Relaxed crystal structures

Ni5F12 (Cmmm), relaxed in r2SCAN+U:
{"group": "Cmmm", "cell": {"a": 6.62, "b": 6.393, "c": 8.921}, "sites": [["Ni", "4l", 0, 0.5, 0.1609], ["Ni", "2c", 0.5, 0, 0.5], ["Ni", "4k", 0, 0, 0.3207], ["F", "4g", 0.3123, 0, 0], ["F", "8o", 0.3041, 0, 0.3278], ["F", "8n", 0, 0.2196, 0.1662], ["F", "4j", 0, 0.1936, 0.5]]}

Ni5F12 (C2/m), relaxed in r2SCAN+U:
{"group": "C2/m", "cell": {"a": 8.77, "b": 6.58, "c": 7.064, "beta": 111.52}, "sites": [["Ni", "4i", 0.1617, 0.5, 0.159], ["Ni", "2c", 0, 0, 0.5], ["Ni", "4i", 0.3257, 0, 0.3235], ["F", "4g", 0, 0.3103, 0], ["F", "8j", 0.3326, 0.3051, 0.3305], ["F", "4i", 0.2572, 0.5, 0.9669], ["F", "4i", 0.0684, 0.5, 0.3679], ["F", "4i", 0.6048, 0.5, 0.3162]]}

Ni5F12 (P2/m), relaxed in r2SCAN+U:
{"group": "P2/m", "cell": {"a": 13.605, "b": 3.054, "c": 4.663, "beta": 91.03}, "sites": [["Ni", "2n", 0.161, 0.5, 0.4659], ["Ni", "2m", 0.3286, 0, -0.0106], ["Ni", "1h", 0.5, 0.5, 0.5], ["F", "2n", 0.0808, 0.5, 0.7444], ["F", "2m", 0.1043, 0, 0.2912], ["F", "2m", 0.2373, 0, 0.6545], ["F", "2n", 0.2586, 0.5, 0.1791], ["F", "2n", 0.4012, 0.5, 0.8128], ["F", "2m", 0.4285, 0, 0.3104]]}

NiF4 (Cmce), relaxed in r2SCAN:
{"group": "Cmce", "cell": {"a": 5.098, "b": 9.839, "c": 4.512}, "sites": [["Ni", "4a", 0, 0, 0], ["F", "8e", 0.25, 0.0725, 0.25], ["F", "8f", 0, 0.1512, 0.8041]]}
